Relaxed structures: F-43m CdSe(110) on F-43m BeS(110)

2 cells of CdSe(110) on 3 of BeS(110), with [001] along [1-1-2]; the film is strained by −2.5% and −2.5% in the plane and +2.7% along its normal. The learned potential PET-MAD placed the film on the substrate, for up to three pairs of terminations. DFT then relaxed up to 6 Å on each side of the interface, with the rest of the substrate held and the rest of the film rigid, and the same atoms of each slab alone.

The interface (33 Be, 22 Cd, 33 S and 22 Se atoms), relaxed in r2SCAN+rVV10:
110
Lattice="3.4399 4.8647 0 -6.8798 4.8647 0 0 0 56" pbc="T T F"
S -1.722 3.59 7.216
S 1.717 3.59 7.216
S -1.722 8.455 7.216
Be -3.442 4.526 7.707
Be -0.002 4.526 7.707
Be -3.442 9.39 7.707
S 0.002 1.22 9.024
Be -1.718 2.434 8.966
Be 1.722 2.434 8.966
S -3.438 6.085 9.024
S 0.002 6.085 9.024
Be -1.718 7.299 8.966
S -1.719 3.641 10.722
S 1.72 3.641 10.722
S -1.719 8.506 10.722
Be -3.439 4.861 10.753
Be 0.001 4.861 10.753
Be -3.439 9.726 10.753
S 0 1.216 12.446
Be -1.72 2.432 12.446
Be 1.72 2.432 12.446
S -3.44 6.081 12.446
S 0 6.081 12.446
Be -1.72 7.297 12.446
Be 0 0 14.166
S -5.16 3.649 14.166
S -1.72 3.648 14.166
S 1.72 3.648 14.166
Be -3.44 4.865 14.166
Be 0 4.865 14.166
S 0 1.216 15.886
Be -1.72 2.432 15.886
Be 1.72 2.432 15.886
S -3.44 6.081 15.886
S 0 6.081 15.886
Be -1.72 7.297 15.886
Be 0 0 17.605
S -5.16 3.648 17.605
S -1.72 3.648 17.605
S 1.72 3.648 17.605
Be -3.44 4.865 17.605
Be 0 4.865 17.605
S 0 1.216 19.326
Be -1.72 2.432 19.326
Be 1.72 2.432 19.326
S -3.44 6.081 19.326
S 0 6.081 19.326
Be -1.72 7.297 19.326
S -1.728 3.63 21.047
S 1.721 3.66 21.003
Be -3.417 4.858 21.037
Be -3.439 9.727 21.005
S -5.149 3.651 21.051
Be -0.021 4.868 21.076
S -0.001 1.276 22.698
Be -5.107 7.264 22.674
Be -1.805 2.448 22.813
S -3.397 6.09 22.751
Be -1.678 7.291 22.777
S -0.029 6.032 22.852
Be -3.433 9.478 23.972
S 1.758 3.623 24.32
Be -3.385 4.866 24.439
S -1.814 3.539 24.55
S -5.125 3.726 24.496
Be -0.063 4.62 24.54
Se -3.53 6.127 26.548
Cd -1.193 7.267 26.707
Se 0.204 5.024 26.763
Cd 2.485 3.693 26.885
Cd -0.954 3.238 28.274
Se -0.02 0.712 28.541
Se -3.482 3.139 28.904
Cd -4.328 5.569 29.029
Se -0.068 4.137 30.755
Cd 2.512 4.577 30.819
Cd -0.826 6.599 30.988
Se -3.429 6.95 30.994
Se -0.028 0.687 33.089
Se -3.468 3.12 33.089
Cd -0.848 3.175 33.089
Cd -4.288 5.608 33.089
Se -0.028 4.336 35.306
Cd 2.591 4.392 35.307
Se -3.468 6.768 35.306
Cd -0.848 6.824 35.307
Se -0.028 0.687 37.524
Se -3.468 3.12 37.524
Cd -0.848 3.175 37.525
Cd -4.288 5.608 37.525
Se -0.028 4.336 39.742
Cd 2.591 4.392 39.743
Se -3.468 6.768 39.742
Cd -0.848 6.824 39.743
Se -0.028 0.687 41.96
Se -3.468 3.12 41.96
Cd -0.848 3.175 41.961
Cd -4.288 5.608 41.961
Cd 2.568 4.345 44.118
Cd -0.872 6.777 44.118
Se -0.055 4.287 44.219
Se -3.495 6.72 44.219
Se -0.03 0.682 46.311
Se -3.47 3.114 46.311
Cd -0.849 3.173 46.524
Cd -4.289 5.606 46.524
Cd 2.323 3.998 48.054
Cd -1.117 6.431 48.054
Se -0.123 4.19 48.817
Se -3.563 6.622 48.817

The strained slab of F-43m CdSe(110) alone (22 Cd and 22 Se atoms), relaxed in r2SCAN+rVV10:
44
Lattice="3.4399 4.8647 0 -6.8798 4.8647 0 0 0 35.84" pbc="T T F"
Se -0.119 4.186 6.627
Se -3.559 6.619 6.627
Cd 2.326 3.996 7.387
Cd -1.114 6.428 7.387
Cd -0.838 3.174 8.924
Cd -4.278 5.606 8.924
Se -0.023 0.68 9.13
Se -3.463 3.112 9.13
Se -0.045 4.287 11.228
Se -3.485 6.72 11.228
Cd 2.578 4.346 11.323
Cd -0.862 6.778 11.323
Se -0.014 0.681 13.485
Se -3.453 3.113 13.485
Cd -0.834 3.169 13.485
Cd -4.274 5.601 13.485
Se -0.014 4.33 15.703
Cd 2.606 4.385 15.703
Se -3.453 6.762 15.703
Cd -0.834 6.818 15.703
Se -0.014 0.681 17.921
Se -3.453 3.113 17.921
Cd -0.834 3.169 17.921
Cd -4.274 5.601 17.921
Se -0.014 4.33 20.139
Cd 2.606 4.385 20.139
Se -3.453 6.762 20.139
Cd -0.834 6.818 20.139
Se -0.014 0.681 22.357
Se -3.453 3.113 22.357
Cd -0.834 3.169 22.357
Cd -4.274 5.601 22.357
Cd 2.583 4.338 24.515
Cd -0.857 6.771 24.515
Se -0.04 4.281 24.616
Se -3.48 6.713 24.616
Se -0.016 0.675 26.707
Se -3.455 3.108 26.707
Cd -0.834 3.167 26.92
Cd -4.274 5.599 26.92
Cd 2.338 3.992 28.451
Cd -1.102 6.424 28.451
Se -0.108 4.183 29.213
Se -3.548 6.616 29.213
